Relaxed structures: LaAl0.75Lu0.25O3/NaNb0.75Sb0.25O3 on SrTiO3(001)

Each layer is strained to the substrate's lattice, and an alloy is one ordered cell. In a superlattice, the layers' middles were held while the interfaces relaxed.

A superlattice of the two layers (Al8La11Lu3Na13Nb10O72Sb3), relaxed in r2SCAN:
120
Lattice="5.524 0 0 0 5.524 0 0.0124 0.1951 46.6084" pbc="T T T"
O 4.145 1.347 0.283
O 4.171 4.132 0.294
O 2.424 2.782 1.836
O 0.351 0.062 1.89
La 5.501 2.67 1.889
La 2.752 5.478 1.869
O 3.965 1.033 3.654
O 4.53 3.973 3.676
Al 0.002 0.023 3.908
Lu 2.761 2.787 3.935
O 0.988 1.605 4.144
O 1.566 4.553 4.154
La 0.005 2.883 5.949
O 5.193 5.508 5.908
La 2.766 0.079 5.956
O 3.08 2.831 6.02
O 1.409 1.407 7.563
O 1.348 4.185 7.609
Al 0.004 0.064 7.808
Al 2.766 2.826 7.808
O 4.185 1.468 8.008
O 4.123 4.245 8.054
O 2.457 2.818 9.607
La 2.765 0.043 9.676
O 0.33 0.145 9.709
La 0.005 2.766 9.681
O 3.957 1.086 11.489
O 4.549 4.035 11.485
Al 0.006 0.096 11.713
Lu 2.768 2.858 11.713
O 0.988 1.682 11.94
O 1.58 4.63 11.936
La 2.772 0.15 13.75
La 0.008 2.95 13.745
O 5.207 5.572 13.716
O 3.08 2.898 13.819
O 1.399 1.487 15.356
O 1.365 4.26 15.366
Al 0.017 0.122 15.594
Al 2.76 2.892 15.608
O 4.174 1.514 15.809
O 4.139 4.296 15.84
O 2.435 2.921 17.397
La 2.79 0.094 17.469
O 0.37 0.162 17.465
La 5.515 2.832 17.457
O 4.052 1.264 19.086
O 4.459 4.179 19.226
Al 0.008 0.186 19.364
Lu 2.757 2.918 19.502
O 0.993 1.725 19.678
O 1.442 4.596 19.767
Na 2.688 0.336 21.309
La 0.044 3.173 21.307
O 5.103 0.151 21.549
O 3.171 2.729 21.625
O 1.571 4.479 23.069
O 1.108 1.797 23.196
Nb 5.425 0.304 23.425
Nb 2.761 3.046 23.487
O 4.398 4.037 23.672
O 3.889 1.31 23.836
O 0.414 0.176 25.367
Na 5.512 2.872 25.44
O 2.343 3.069 25.402
Na 2.741 5.625 25.493
O 4.004 1.436 26.98
O 4.298 4.185 27.003
Nb 0.008 0.191 27.285
Sb 2.774 2.959 27.318
O 1.236 1.73 27.574
O 1.556 4.491 27.631
O 5.133 0.128 29.211
O 3.206 2.856 29.217
Na 0.047 3.08 29.239
Na 2.746 0.317 29.25
O 1.211 1.745 30.869
O 1.575 4.504 30.862
Nb 0.012 0.184 31.14
Nb 2.774 2.946 31.14
O 3.974 1.387 31.419
O 4.337 4.146 31.412
O 0.402 0.248 33.075
Na 5.504 2.819 33.069
O 2.365 3.024 33.078
Na 2.802 5.582 33.07
O 3.983 1.402 34.709
O 4.324 4.161 34.712
Nb 0.012 0.187 35.007
Sb 2.774 2.949 35.007
O 1.225 1.736 35.303
O 1.565 4.495 35.306
Na 2.746 0.315 36.945
O 3.184 2.874 36.937
Na 0.044 3.078 36.946
O 5.146 5.649 36.94
O 1.215 1.767 38.586
O 1.615 4.54 38.582
Nb 2.656 2.97 38.82
Nb 5.421 0.168 38.935
O 4.375 4.12 39.149
O 3.969 1.381 39.156
O 0.401 0.272 40.813
Na 5.468 2.79 40.799
O 2.338 3.039 40.779
Na 2.745 5.608 40.794
O 3.977 1.414 42.437
O 4.315 4.175 42.436
Sb 2.759 2.958 42.661
Nb 5.514 0.192 42.818
O 1.241 1.746 43.039
O 1.56 4.489 43.03
Na 2.737 0.276 44.612
O 3.204 2.92 44.592
Na 0.034 3.069 44.616
O 5.196 5.68 44.701
O 1.385 1.553 46.396
Nb 2.728 2.949 46.422
O 1.388 4.351 46.402
Al 5.519 5.706 46.547
